Relaxed structures from a DFT study of SiMe3(NHSiMe3) adsorbed on Ru(0001), with a quarter layer of O in hcp hollows (2×2)

They can include metastable forms and reference structures, such as a clean host or a free molecule. Learned potentials proposed many of the starting structures, and made any amorphous part.

A slab (C6H19NO4Ru64Si2), relaxed in r2SCAN+rVV10 with the first 32 atoms held:
96
Lattice="10.788 0 0 -5.394 9.3427 0 0 0 31" pbc="T T F"
Ru 0 1.557 5
Ru 2.697 1.557 5
Ru 5.394 1.557 5
Ru 8.091 1.557 5
Ru -1.349 3.893 5
Ru 1.349 3.893 5
Ru 4.045 3.893 5
Ru 6.743 3.893 5
Ru -2.697 6.229 5
Ru 0 6.229 5
Ru 2.697 6.229 5
Ru 5.394 6.229 5
Ru -4.045 8.564 5
Ru -1.349 8.564 5
Ru 1.349 8.564 5
Ru 4.045 8.564 5
Ru 1.349 0.779 7.126
Ru 4.045 0.779 7.126
Ru 6.743 0.779 7.126
Ru 9.44 0.779 7.126
Ru 0 3.114 7.126
Ru 2.697 3.114 7.126
Ru 5.394 3.114 7.126
Ru 8.091 3.114 7.126
Ru -1.349 5.45 7.126
Ru 1.349 5.45 7.126
Ru 4.045 5.45 7.126
Ru 6.743 5.45 7.126
Ru -2.697 7.786 7.126
Ru 0 7.786 7.126
Ru 2.697 7.786 7.126
Ru 5.394 7.786 7.126
Ru 0.007 1.553 9.212
Ru 5.4 1.554 9.215
Ru -2.691 6.224 9.213
Ru 2.704 6.224 9.213
Ru 2.704 1.53 9.276
Ru 8.094 1.529 9.275
Ru -1.319 3.902 9.274
Ru 1.325 3.906 9.271
Ru 4.074 3.903 9.277
Ru 6.717 3.906 9.275
Ru 0.005 6.2 9.27
Ru 5.398 6.198 9.274
Ru -4.016 8.573 9.269
Ru -1.373 8.579 9.269
Ru 1.376 8.576 9.272
Ru 4.019 8.578 9.266
Ru 1.429 0.712 11.35
Ru 9.361 0.722 11.349
Ru 2.695 3.117 11.307
Ru 8.092 3.116 11.3
Ru 0.005 3.2 11.346
Ru 0 7.787 11.265
Ru 5.394 7.788 11.264
Ru 3.976 0.724 11.359
Ru 6.821 0.724 11.361
Ru 5.396 3.201 11.355
Ru -1.258 5.414 11.352
Ru 1.267 5.416 11.351
Ru 4.135 5.411 11.359
Ru 6.662 5.414 11.356
Ru -2.697 7.871 11.364
Ru 2.695 7.874 11.362
O 0.002 1.533 12.488
O 5.398 1.557 12.499
O -2.69 6.219 12.495
O 2.7 6.226 12.496
H 2.405 2.528 13.237
H 8.725 3.486 13.216
H 2.439 4.266 13.852
C 2.705 3.23 14.06
H 7.87 2.235 14.219
H 3.782 3.139 14.216
C 8.171 3.283 14.17
H 7.292 3.926 14.216
H -0.283 5.654 14.271
H -0.238 1.968 14.425
H 1.902 0.196 14.78
N -0.001 2.63 15.16
C -0.787 5.508 15.233
H -1.653 6.175 15.252
Si 1.684 2.542 15.506
Si -1.302 3.727 15.457
C 2.185 0.755 15.679
H 3.266 0.649 15.799
H -0.101 5.83 16.021
H 1.696 0.279 16.533
H 1.829 4.602 16.888
C 2.075 3.547 17.027
C 8.761 3.507 17.164
H 8.407 2.486 17.314
H 3.139 3.487 17.265
H 7.924 4.189 17.333
H 1.518 3.178 17.892
H -1.273 3.714 17.928

A slab (C6H19NO4Ru64Si2), relaxed in r2SCAN+rVV10 with the first 32 atoms held:
96
Lattice="10.788 0 0 -5.394 9.3427 0 0 0 31" pbc="T T F"
Ru 0 1.557 5
Ru 2.697 1.557 5
Ru 5.394 1.557 5
Ru 8.091 1.557 5
Ru -1.349 3.893 5
Ru 1.349 3.893 5
Ru 4.045 3.893 5
Ru 6.743 3.893 5
Ru -2.697 6.229 5
Ru 0 6.229 5
Ru 2.697 6.229 5
Ru 5.394 6.229 5
Ru -4.045 8.564 5
Ru -1.349 8.564 5
Ru 1.349 8.564 5
Ru 4.045 8.564 5
Ru 1.349 0.779 7.126
Ru 4.045 0.779 7.126
Ru 6.743 0.779 7.126
Ru 9.44 0.779 7.126
Ru 0 3.114 7.126
Ru 2.697 3.114 7.126
Ru 5.394 3.114 7.126
Ru 8.091 3.114 7.126
Ru -1.349 5.45 7.126
Ru 1.349 5.45 7.126
Ru 4.045 5.45 7.126
Ru 6.743 5.45 7.126
Ru -2.697 7.786 7.126
Ru 0 7.786 7.126
Ru 2.697 7.786 7.126
Ru 5.394 7.786 7.126
Ru 0.007 1.554 9.213
Ru 5.4 1.554 9.213
Ru -2.691 6.225 9.213
Ru 2.704 6.225 9.215
Ru 2.7 1.528 9.275
Ru 8.094 1.527 9.268
Ru -1.32 3.906 9.269
Ru 1.327 3.909 9.272
Ru 4.073 3.904 9.278
Ru 6.717 3.908 9.27
Ru 0.006 6.199 9.271
Ru 5.399 6.2 9.277
Ru -4.019 8.574 9.274
Ru -1.372 8.578 9.267
Ru 1.378 8.575 9.272
Ru 4.022 8.576 9.273
Ru 1.43 0.728 11.349
Ru 9.352 0.747 11.348
Ru 2.697 3.113 11.301
Ru 8.092 3.114 11.264
Ru -0.009 3.211 11.349
Ru 0.001 7.786 11.265
Ru 5.397 7.787 11.307
Ru 3.978 0.723 11.351
Ru 6.825 0.732 11.364
Ru 5.405 3.203 11.356
Ru -1.264 5.403 11.363
Ru 1.271 5.414 11.36
Ru 4.129 5.401 11.357
Ru 6.673 5.397 11.357
Ru -2.684 7.874 11.351
Ru 2.686 7.873 11.359
O -0.007 1.568 12.489
O 5.396 1.557 12.495
O -2.688 6.229 12.496
O 2.708 6.224 12.499
H 2.717 2.377 13.215
H 5.034 8.332 13.241
H -4.263 7.431 13.847
C 5.495 7.72 14.061
C 2.795 2.971 14.163
H 3.784 3.427 14.217
H 2.025 3.744 14.196
H 4.878 6.834 14.219
H -1.679 9.121 14.3
H 0.478 1.551 14.422
H 8.664 0.579 14.809
N 0.937 1.02 15.159
C 3.83 0.297 15.258
H 4.835 0.725 15.28
Si 2.528 1.62 15.462
Si 5.421 8.944 15.511
C 9.016 0.054 15.704
H 2.994 8.511 15.827
H -1.624 8.891 16.053
H 8.855 0.713 16.559
H -3.639 7.792 16.876
C -4.675 8.102 17.024
C 2.68 2.38 17.161
H 3.684 2.776 17.332
H 1.964 3.193 17.296
H 5.533 7.208 17.265
H 2.484 1.632 17.934
H -4.712 8.766 17.891

The free adsorbate (C6H19NSi2), relaxed in r2SCAN+rVV10:
28
C6H19NSi2
Si 1.256 0.969 -0.007
C 3.107 0.768 -0.172
H 3.386 0.503 -1.195
H 3.628 1.696 0.076
H 3.484 -0.013 0.491
C 0.692 2.374 -1.108
H 0.939 2.177 -2.154
H 1.168 3.317 -0.824
H -0.389 2.517 -1.047
C 0.801 1.388 1.758
H 1.145 0.616 2.45
H -0.28 1.49 1.886
H 1.252 2.336 2.06
C -1.326 -2.593 -1.34
Si -1.062 -1.167 -0.162
C -1.25 -1.781 1.597
C -2.34 0.166 -0.457
N 0.524 -0.535 -0.456
H -1.268 -2.266 -2.381
H -2.305 -3.052 -1.19
H -0.575 -3.373 -1.192
H -0.523 -2.565 1.819
H -1.096 -0.975 2.318
H -2.249 -2.191 1.768
H -3.348 -0.214 -0.272
H -2.301 0.532 -1.485
H -2.193 1.023 0.206
H 1.124 -1.148 -0.991

A slab (C6H19NO4Ru64Si2), relaxed in rev-vdW-DF2 with the first 32 atoms held:
96
Lattice="10.8452 0 0 -5.4226 9.3922 0 0 0 31.1643" pbc="T T F"
Ru 0 1.565 5.027
Ru 2.711 1.565 5.027
Ru 5.423 1.565 5.027
Ru 8.134 1.565 5.027
Ru -1.356 3.914 5.027
Ru 1.356 3.914 5.027
Ru 4.066 3.914 5.027
Ru 6.779 3.914 5.027
Ru -2.711 6.262 5.027
Ru 0 6.262 5.027
Ru 2.711 6.262 5.027
Ru 5.423 6.262 5.027
Ru -4.066 8.609 5.027
Ru -1.356 8.609 5.027
Ru 1.356 8.609 5.027
Ru 4.066 8.609 5.027
Ru 1.356 0.783 7.164
Ru 4.066 0.783 7.164
Ru 6.779 0.783 7.164
Ru 9.49 0.783 7.164
Ru 0 3.131 7.164
Ru 2.711 3.131 7.164
Ru 5.423 3.131 7.164
Ru 8.134 3.131 7.164
Ru -1.356 5.479 7.164
Ru 1.356 5.479 7.164
Ru 4.066 5.479 7.164
Ru 6.779 5.479 7.164
Ru -2.711 7.827 7.164
Ru 0 7.827 7.164
Ru 2.711 7.827 7.164
Ru 5.423 7.827 7.164
Ru 2.714 1.538 9.324
Ru 8.137 1.537 9.316
Ru 0.008 1.562 9.265
Ru 5.429 1.563 9.263
Ru -1.33 3.926 9.316
Ru 1.334 3.928 9.318
Ru 4.092 3.924 9.326
Ru 6.753 3.927 9.316
Ru 0.004 6.233 9.317
Ru 5.426 6.233 9.323
Ru -2.706 6.258 9.263
Ru 2.718 6.258 9.265
Ru -4.041 8.62 9.325
Ru -1.38 8.623 9.313
Ru 1.383 8.62 9.317
Ru 4.044 8.622 9.32
Ru 8.134 3.131 11.326
Ru 0 7.828 11.325
Ru 1.439 0.735 11.417
Ru 4.005 0.727 11.409
Ru 6.861 0.735 11.422
Ru 9.407 0.754 11.409
Ru 2.71 3.133 11.366
Ru -0.014 3.221 11.408
Ru 5.434 3.216 11.416
Ru -1.274 5.433 11.424
Ru 1.278 5.447 11.417
Ru 4.151 5.433 11.414
Ru 6.712 5.427 11.414
Ru 5.423 7.827 11.364
Ru -2.697 7.911 11.413
Ru 2.699 7.912 11.416
O 0.003 1.569 12.553
O 5.428 1.562 12.566
O -2.708 6.262 12.569
O 2.723 6.258 12.565
H 3.12 2.587 13.303
H 5.219 8.464 13.295
H 1.545 3.321 13.931
H 6.325 7.117 13.936
C 2.605 3.128 14.15
C 5.47 7.774 14.152
H 3.128 4.074 14.347
H 4.581 7.165 14.37
H -2.891 9.2 14.436
H 9.9 1.539 14.909
H 5.053 1.097 15
N 1.973 0.366 15.091
Si -4.946 8.987 15.545
Si 2.748 1.851 15.556
C 9.921 0.824 15.745
H 8.959 0.287 15.751
C 4.566 1.544 15.881
H 5.094 2.484 16.105
H 4.702 0.863 16.735
H 9.988 1.385 16.688
H 0.88 2.925 16.835
H -3.98 7.206 17.002
C 1.901 2.587 17.06
C 6.087 7.976 17.119
H 2.472 3.462 17.407
H 5.145 7.474 17.388
H 1.854 1.868 17.892
H -4.468 8.621 17.963

A slab (C6H19NO4Ru64Si2), relaxed in vdW-DF2 with the first 32 atoms held:
96
Lattice="11.1785 0 0 -5.5893 9.6809 0 0 0 32.1222" pbc="T T F"
Ru 0 1.613 5.181
Ru 2.795 1.613 5.181
Ru 5.589 1.613 5.181
Ru 8.384 1.613 5.181
Ru -1.398 4.034 5.181
Ru 1.398 4.034 5.181
Ru 4.191 4.034 5.181
Ru 6.987 4.034 5.181
Ru -2.795 6.455 5.181
Ru 0 6.455 5.181
Ru 2.795 6.455 5.181
Ru 5.589 6.455 5.181
Ru -4.191 8.874 5.181
Ru -1.398 8.874 5.181
Ru 1.398 8.874 5.181
Ru 4.191 8.874 5.181
Ru 1.398 0.807 7.384
Ru 4.191 0.807 7.384
Ru 6.987 0.807 7.384
Ru 9.782 0.807 7.384
Ru 0 3.227 7.384
Ru 2.795 3.227 7.384
Ru 5.589 3.227 7.384
Ru 8.384 3.227 7.384
Ru -1.398 5.647 7.384
Ru 1.398 5.647 7.384
Ru 4.191 5.647 7.384
Ru 6.987 5.647 7.384
Ru -2.795 8.068 7.384
Ru 0 8.068 7.384
Ru 2.795 8.068 7.384
Ru 5.589 8.068 7.384
Ru 0.007 1.611 9.543
Ru 5.595 1.611 9.541
Ru -2.789 6.45 9.541
Ru 2.8 6.451 9.543
Ru 2.798 1.58 9.612
Ru 8.388 1.579 9.607
Ru -1.366 4.049 9.609
Ru 4.223 4.047 9.615
Ru 1.369 4.052 9.607
Ru 6.956 4.051 9.606
Ru 0.004 6.419 9.609
Ru 5.593 6.419 9.612
Ru -4.161 8.888 9.612
Ru -1.427 8.891 9.602
Ru 1.43 8.888 9.609
Ru 4.162 8.891 9.607
Ru 2.792 3.228 11.687
Ru 8.383 3.227 11.668
Ru -0.001 8.068 11.667
Ru 5.587 8.067 11.685
Ru 1.498 0.75 11.773
Ru 4.111 0.748 11.767
Ru 7.083 0.751 11.78
Ru 9.687 0.764 11.769
Ru -0.008 3.333 11.771
Ru 5.595 3.329 11.775
Ru -1.302 5.593 11.783
Ru 1.306 5.603 11.778
Ru 4.29 5.59 11.775
Ru 6.903 5.591 11.774
Ru -2.785 8.167 11.771
Ru 2.786 8.169 11.775
O 0.009 1.611 12.894
O 5.592 1.611 12.905
O 2.808 6.449 12.905
O -2.794 6.456 12.912
H 2.972 2.822 14.032
H 5.576 8.433 13.954
H 1.534 3.342 14.943
H 6.439 7.174 14.878
C 5.663 7.941 14.942
C 2.604 3.131 15.027
H 4.707 7.453 15.149
H -0.837 1.474 15.236
H -2.985 9.324 15.163
H 5.134 0.964 15.289
H 3.121 4.057 15.298
N 2.072 0.252 15.78
C 10.355 0.955 16.197
Si 2.942 1.704 16.248
Si -5.09 9.285 16.219
C 4.792 1.328 16.262
H 9.364 0.519 16.363
H 5.373 2.227 16.491
H 5.03 0.571 17.015
H -0.662 1.699 16.983
C 6.118 8.475 17.932
C 2.368 2.271 17.961
H 1.305 2.524 17.982
H -4.323 7.669 17.974
H 5.141 8.052 18.188
H 2.921 3.165 18.262
H 2.547 1.499 18.714
H -4.802 9.204 18.706
